Relaxed structures: MgTl2SiTe4

A uniaxial stress strained MgTl2SiTe4 along [100]. Positive strain is tensile. Indices refer to the conventional cell of the ordered crystal (I-42m). The atoms and the rest of the lattice relaxed, so that the only stress is the imposed one.

MgTl2SiTe4 (I-42m), relaxed in AM05 (VASP):
{"group": "I-42m", "cell": {"a": 8.439, "c": 6.957}, "sites": [["Mg", "2a", 0, 0, 0], ["Si", "2b", 0, 0, 0.5], ["Te", "8i", 0.1703, 0.1703, 0.7198], ["Tl", "4c", 0, 0.5, 0]]}

MgTl2SiTe4 (I-42m), -3% uniaxial strain along [100], relaxed in HSE06 (our DFT code):
{"group": "I222", "cell": {"a": 7.052, "b": 8.331, "c": 8.699}, "sites": [["Mg", "2a", 0, 0, 0], ["Si", "2b", 0, 0.5, 0.5], ["Te", "8k", 0.2191, 0.3327, 0.3344], ["Tl", "2c", 0, 0, 0.5], ["Tl", "2d", 0, 0.5, 0]]}

MgTl2SiTe4 (I-42m), -3% uniaxial strain along [100], relaxed in PBEsol (our DFT code):
{"group": "I222", "cell": {"a": 6.962, "b": 8.097, "c": 8.454}, "sites": [["Mg", "2a", 0, 0, 0], ["Si", "2b", 0, 0.5, 0.5], ["Te", "8k", 0.2207, 0.3262, 0.3272], ["Tl", "2c", 0, 0, 0.5], ["Tl", "2d", 0, 0.5, 0]]}

MgTl2SiTe4 (I-42m), -3% uniaxial strain along [100], relaxed in r2SCAN (our DFT code):
{"group": "I222", "cell": {"a": 7.049, "b": 8.345, "c": 8.719}, "sites": [["Mg", "2a", 0, 0, 0], ["Si", "2b", 0, 0.5, 0.5], ["Te", "8k", 0.2201, 0.3324, 0.3341], ["Tl", "2c", 0, 0, 0.5], ["Tl", "2d", 0, 0.5, 0]]}

MgTl2SiTe4 (I-42m), -3% uniaxial strain along [100], relaxed in AM05 (VASP):
{"group": "I222", "cell": {"a": 6.991, "b": 8.185, "c": 8.55}, "sites": [["Mg", "2a", 0, 0, 0], ["Si", "2b", 0, 0.5, 0.5], ["Te", "8k", 0.2199, 0.3281, 0.3296], ["Tl", "2c", 0, 0, 0.5], ["Tl", "2d", 0, 0.5, 0]]}

MgTl2SiTe4 (I-42m), -1.5% uniaxial strain along [100], relaxed in HSE06 (our DFT code):
{"group": "I222", "cell": {"a": 7.036, "b": 8.459, "c": 8.642}, "sites": [["Mg", "2a", 0, 0, 0], ["Si", "2b", 0, 0.5, 0.5], ["Te", "8k", 0.2191, 0.3335, 0.3344], ["Tl", "2c", 0, 0, 0.5], ["Tl", "2d", 0, 0.5, 0]]}

MgTl2SiTe4 (I-42m), -1.5% uniaxial strain along [100], relaxed in PBEsol (our DFT code):
{"group": "I222", "cell": {"a": 6.942, "b": 8.222, "c": 8.398}, "sites": [["Mg", "2a", 0, 0, 0], ["Si", "2b", 0, 0.5, 0.5], ["Te", "8k", 0.2207, 0.3268, 0.3274], ["Tl", "2c", 0, 0, 0.5], ["Tl", "2d", 0, 0.5, 0]]}

MgTl2SiTe4 (I-42m), -1.5% uniaxial strain along [100], relaxed in r2SCAN (our DFT code):
{"group": "I222", "cell": {"a": 7.031, "b": 8.474, "c": 8.658}, "sites": [["Mg", "2a", 0, 0, 0], ["Si", "2b", 0, 0.5, 0.5], ["Te", "8k", 0.22, 0.3332, 0.3341], ["Tl", "2c", 0, 0, 0.5], ["Tl", "2d", 0, 0.5, 0]]}

MgTl2SiTe4 (I-42m), -1.5% uniaxial strain along [100], relaxed in AM05 (VASP):
{"group": "I222", "cell": {"a": 6.973, "b": 8.311, "c": 8.492}, "sites": [["Mg", "2a", 0, 0, 0], ["Si", "2b", 0, 0.5, 0.5], ["Te", "8k", 0.2199, 0.3288, 0.3296], ["Tl", "2c", 0, 0, 0.5], ["Tl", "2d", 0, 0.5, 0]]}

MgTl2SiTe4 (I-42m), +1.5% uniaxial strain along [100], relaxed in HSE06 (our DFT code):
{"group": "I222", "cell": {"a": 7.009, "b": 8.535, "c": 8.717}, "sites": [["Mg", "2a", 0, 0, 0], ["Si", "2b", 0, 0.5, 0.5], ["Te", "8k", 0.2189, 0.3344, 0.6645], ["Tl", "2c", 0, 0, 0.5], ["Tl", "2d", 0, 0.5, 0]]}

MgTl2SiTe4 (I-42m), +1.5% uniaxial strain along [100], relaxed in PBEsol (our DFT code):
{"group": "I222", "cell": {"a": 6.905, "b": 8.298, "c": 8.473}, "sites": [["Mg", "2a", 0, 0, 0], ["Si", "2b", 0, 0.5, 0.5], ["Te", "8k", 0.2206, 0.3277, 0.6717], ["Tl", "2c", 0, 0, 0.5], ["Tl", "2d", 0, 0.5, 0]]}

MgTl2SiTe4 (I-42m), +1.5% uniaxial strain along [100], relaxed in r2SCAN (our DFT code):
{"group": "I222", "cell": {"a": 7.001, "b": 8.549, "c": 8.732}, "sites": [["Mg", "2a", 0, 0, 0], ["Si", "2b", 0, 0.5, 0.5], ["Te", "8k", 0.2199, 0.3339, 0.665], ["Tl", "2c", 0, 0, 0.5], ["Tl", "2d", 0, 0.5, 0]]}

MgTl2SiTe4 (I-42m), +1.5% uniaxial strain along [100], relaxed in AM05 (VASP):
{"group": "I222", "cell": {"a": 6.941, "b": 8.387, "c": 8.564}, "sites": [["Mg", "2a", 0, 0, 0], ["Si", "2b", 0, 0.5, 0.5], ["Te", "8k", 0.2197, 0.3297, 0.6694], ["Tl", "2c", 0, 0, 0.5], ["Tl", "2d", 0, 0.5, 0]]}

MgTl2SiTe4 (I-42m), +3% uniaxial strain along [100], relaxed in HSE06 (our DFT code):
{"group": "I222", "cell": {"a": 6.998, "b": 8.487, "c": 8.846}, "sites": [["Mg", "2a", 0, 0, 0], ["Si", "2b", 0, 0.5, 0.5], ["Te", "8k", 0.2188, 0.3344, 0.6634], ["Tl", "2c", 0, 0, 0.5], ["Tl", "2d", 0, 0.5, 0]]}

MgTl2SiTe4 (I-42m), +3% uniaxial strain along [100], relaxed in PBEsol (our DFT code):
{"group": "I222", "cell": {"a": 6.888, "b": 8.251, "c": 8.598}, "sites": [["Mg", "2a", 0, 0, 0], ["Si", "2b", 0, 0.5, 0.5], ["Te", "8k", 0.2205, 0.3278, 0.6708], ["Tl", "2c", 0, 0, 0.5], ["Tl", "2d", 0, 0.5, 0]]}

MgTl2SiTe4 (I-42m), +3% uniaxial strain along [100], relaxed in r2SCAN (our DFT code):
{"group": "I222", "cell": {"a": 6.988, "b": 8.498, "c": 8.861}, "sites": [["Mg", "2a", 0, 0, 0], ["Si", "2b", 0, 0.5, 0.5], ["Te", "8k", 0.2198, 0.3338, 0.6639], ["Tl", "2c", 0, 0, 0.5], ["Tl", "2d", 0, 0.5, 0]]}

MgTl2SiTe4 (I-42m), +3% uniaxial strain along [100], relaxed in AM05 (VASP):
{"group": "I222", "cell": {"a": 6.928, "b": 8.34, "c": 8.691}, "sites": [["Mg", "2a", 0, 0, 0], ["Si", "2b", 0, 0.5, 0.5], ["Te", "8k", 0.2196, 0.3297, 0.6683], ["Tl", "2c", 0, 0, 0.5], ["Tl", "2d", 0, 0.5, 0]]}

MgTl2SiTe4 (I-42m), +3% uniaxial strain along [100], other dimensions held, relaxed in HSE06 (our DFT code):
{"group": "I222", "cell": {"a": 7.022, "b": 8.588, "c": 8.846}, "sites": [["Mg", "2a", 0, 0, 0], ["Si", "2b", 0, 0.5, 0.5], ["Te", "8k", 0.2185, 0.3356, 0.6626], ["Tl", "2c", 0, 0, 0.5], ["Tl", "2d", 0, 0.5, 0]]}

MgTl2SiTe4 (I-42m), +3% uniaxial strain along [100], other dimensions held, relaxed in PBEsol (our DFT code):
{"group": "I222", "cell": {"a": 6.922, "b": 8.347, "c": 8.598}, "sites": [["Mg", "2a", 0, 0, 0], ["Si", "2b", 0, 0.5, 0.5], ["Te", "8k", 0.2199, 0.329, 0.6698], ["Tl", "2c", 0, 0, 0.5], ["Tl", "2d", 0, 0.5, 0]]}

MgTl2SiTe4 (I-42m), +3% uniaxial strain along [100], other dimensions held, relaxed in r2SCAN (our DFT code):
{"group": "I222", "cell": {"a": 7.016, "b": 8.603, "c": 8.861}, "sites": [["Mg", "2a", 0, 0, 0], ["Si", "2b", 0, 0.5, 0.5], ["Te", "8k", 0.2194, 0.3351, 0.6631], ["Tl", "2c", 0, 0, 0.5], ["Tl", "2d", 0, 0.5, 0]]}

MgTl2SiTe4 (I-42m), +3% uniaxial strain along [100], other dimensions held, relaxed in AM05 (VASP):
{"group": "I222", "cell": {"a": 6.956, "b": 8.438, "c": 8.691}, "sites": [["Mg", "2a", 0, 0, 0], ["Si", "2b", 0, 0.5, 0.5], ["Te", "8k", 0.2192, 0.3309, 0.6674], ["Tl", "2c", 0, 0, 0.5], ["Tl", "2d", 0, 0.5, 0]]}
